Relaxed surfaces of Zr2NiCoGeSb (R3m)

Miller indices refer to the conventional cell with roughly a = 4.2 Å, c = 20.8 Å. A slab's termination, or an adsorbate's site, needn't be the most stable one. Unless it was free, the lattice is the bulk crystal's, which may come from another functional.

A (0001) slab (2 Co, 2 Ge, 2 Ni, 2 Sb and 4 Zr atoms), relaxed in r2SCAN with the first 6 atoms held:
12
Lattice="4.2144 0 0 -2.1072 3.6498 0 0 0 27.0015" pbc="T T F"
Ge 2.107 1.217 11.009
Co 0 2.433 11.795
Zr 0 0 12.578
Sb 0 2.433 14.423
Ni 0 0 15.358
Zr 2.107 1.217 16.307
Sb 0 0 7.609
Ni 2.107 1.217 8.418
Zr 0 2.433 9.354
Ge 0 0 17.963
Co 2.107 1.217 18.701
Zr 0 2.433 19.491

A (11-20) slab (5 Co, 5 Ge, 5 Ni, 5 Sb and 10 Zr atoms), relaxed in r2SCAN:
30
Lattice="7.2996 0 0 2.4332 6.9232 0 0 0 23.4288" pbc="T T F"
Sb 2.443 1.868 7.345
Zr 4.849 3.7 7.538
Zr 7.289 0.005 7.554
Ni 7.301 2.78 7.633
Ge 7.19 5.258 7.598
Co 4.849 6.133 7.665
Zr 3.635 0.032 9.596
Sb 6.075 1.842 9.605
Ni 3.68 2.799 9.593
Zr 8.545 3.72 9.603
Ge 3.658 5.35 9.612
Co 8.576 6.185 9.575
Zr 0.024 0.018 11.714
Sb 2.446 1.862 11.714
Ni 7.304 2.777 11.714
Zr 4.891 3.739 11.714
Ge 7.313 5.356 11.714
Co 4.868 6.149 11.714
Zr 3.635 0.032 13.832
Sb 6.075 1.842 13.824
Ni 3.68 2.799 13.836
Zr 8.545 3.72 13.826
Ge 3.658 5.35 13.817
Co 8.576 6.185 13.853
Ni 7.301 2.78 15.795
Ge 7.19 5.258 15.831
Co 4.849 6.133 15.764
Zr 7.289 0.005 15.875
Zr 4.849 3.7 15.891
Sb 2.443 1.868 16.083

A (01-15) slab (5 Co, 5 Ge, 5 Ni, 5 Sb and 10 Zr atoms), relaxed in r2SCAN with the first 11 atoms held:
30
Lattice="4.2144 0 0 2.1072 9.2159 0 0 0 27.9541" pbc="T T F"
Co 2.107 7.404 11.833
Ge 4.214 6.011 12.229
Zr 4.214 3.184 12.984
Ni 2.107 1.668 13.271
Sb 4.214 0.163 13.568
Zr 2.107 6.387 14.178
Co 4.214 4.995 14.575
Ge 2.107 3.602 14.971
Zr 2.107 0.775 15.725
Ni 2.107 8.475 16.013
Sb 4.214 6.97 16.31
Zr 4.214 8.013 7.612
Ni 2.107 6.582 7.927
Sb 4.214 4.979 7.957
Zr 4.214 2.027 8.69
Co 2.107 0.6 9.123
Ge 2.107 8.467 9.509
Zr 2.107 5.599 10.22
Ni 4.214 4.046 10.503
Sb 2.107 2.577 10.811
Zr 4.214 8.787 11.461
Zr 4.214 4.012 16.98
Co 2.107 2.567 17.346
Ge 4.214 1.201 17.7
Zr 2.107 7.545 18.448
Ni 4.214 6.1 18.769
Sb 2.107 4.603 19.209
Zr 2.107 1.71 19.595
Co 4.214 0.134 19.925
Ge 4.214 8.205 20.193

A (01-12) slab (5 Co, 5 Ge, 5 Ni, 5 Sb and 10 Zr atoms), relaxed in r2SCAN with the first 14 atoms held:
30
Lattice="4.2144 0 0 0 7.3383 0 0 0 30.5485" pbc="T T F"
Co 0 4.986 11.831
Ni 2.107 1.413 11.865
Sb 0 0.127 12.703
Ge 2.107 3.841 12.719
Zr 0 4.918 14.387
Zr 2.107 1.501 14.475
Ni 0 0.203 15.308
Co 2.107 3.775 15.274
Sb 2.107 6.255 16.146
Ge 0 2.631 16.162
Zr 2.107 3.708 17.83
Zr 0 0.291 17.918
Co 0 2.565 18.718
Ni 2.107 6.331 18.752
Zr 0 0.006 7.573
Zr 2.107 3.903 7.634
Ni 0 2.622 8.376
Co 2.107 6.206 8.389
Sb 2.107 1.35 9.24
Ge 0 5.039 9.259
Zr 2.107 6.131 10.945
Zr 0 2.71 11.023
Ge 2.107 1.409 19.612
Sb 0 5.049 19.565
Zr 0 2.564 21.287
Zr 2.107 6.351 21.366
Co 2.107 1.356 22.18
Ni 0 5.117 22.185
Ge 0 0.21 22.712
Sb 2.107 3.819 22.975

A (10-14) slab (5 Co, 5 Ge, 5 Ni, 5 Sb and 10 Zr atoms), relaxed in r2SCAN with the first 16 atoms held:
30
Lattice="4.2144 0 0 0 8.4624 0 0 0 29.871" pbc="T T F"
Zr 2.107 2.351 11.872
Ge 0 4.381 11.933
Sb 0 0.11 11.96
Zr 2.107 6.364 12.026
Ni 0 2.274 13.413
Co 0 6.422 13.472
Sb 2.107 2.209 14.946
Zr 0 4.45 14.858
Ge 2.107 6.479 14.919
Zr 0 0 15.012
Ni 2.107 4.373 16.399
Co 2.107 0.059 16.458
Zr 2.107 6.549 17.844
Ge 0 0.116 17.905
Sb 0 4.308 17.932
Zr 2.107 2.099 17.998
Co 0 2.208 7.773
Zr 0 0.215 8.936
Ge 2.107 2.272 8.923
Sb 2.107 6.486 8.882
Zr 0 4.302 9.076
Ni 2.107 0.172 10.458
Co 2.107 4.321 10.516
Co 0 2.218 19.417
Ni 0 6.432 19.386
Zr 0 0.18 20.759
Ge 2.107 2.233 20.937
Zr 0 4.135 20.943
Sb 2.107 6.352 21.029
Ni 2.107 0.185 22.115

A (01-18) slab (5 Co, 5 Ge, 5 Ni, 5 Sb and 10 Zr atoms), relaxed in r2SCAN with the first 12 atoms held:
30
Lattice="4.2144 0 0 0 11.9439 0 0 0 25.6166" pbc="T T F"
Zr 0 0.095 11.638
Sb 0 3.147 11.731
Co 2.107 10.593 11.705
Ni 2.107 4.681 11.788
Ge 0 9.147 11.77
Zr 0 6.222 11.856
Sb 2.107 0.173 13.847
Co 0 7.619 13.82
Zr 2.107 9.065 13.754
Ni 0 1.706 13.903
Ge 2.107 6.173 13.885
Zr 2.107 3.248 13.971
Sb 0 9.288 7.572
Zr 0 0.324 7.699
Ni 2.107 10.778 7.742
Sb 2.107 6.098 9.532
Co 0 1.657 9.639
Zr 2.107 3.128 9.552
Ge 2.107 0.234 9.678
Ni 0 7.656 9.669
Zr 2.107 9.148 9.741
Co 2.107 4.642 15.895
Zr 0 6.191 15.861
Ge 0 3.26 15.964
Ni 2.107 10.714 16.043
Zr 0 0.252 16.05
Sb 0 9.152 16.073
Ge 2.107 0.59 17.861
Co 0 1.794 17.861
Zr 2.107 3.367 17.913
